Relaxed crystal structures

ZnMoTeO6 (P21212), relaxed in PBE:
{"group": "P2_12_12", "cell": {"a": 5.067, "b": 5.353, "c": 9.478}, "sites": [["Zn", "2a", 0, 0, 0.025], ["Mo", "2b", 0, 0.5, 0.7008], ["Te", "2b", 0, 0.5, 0.2322], ["O", "4c", 0.1558, 0.2887, 0.5928], ["O", "4c", 0.2211, 0.6731, 0.0993], ["O", "4c", 0.2388, 0.1766, 0.2012]]}

MgGeTeO6 (P312), relaxed in PBE:
{"group": "P312", "cell": {"a": 5.034, "c": 4.634}, "sites": [["Mg", "1a", 0, 0, 0], ["Ge", "1d", "1/3", "2/3", 0.5], ["Te", "1f", "2/3", "1/3", 0.5], ["O", "6l", 0.355, 0.9956, 0.2707]]}
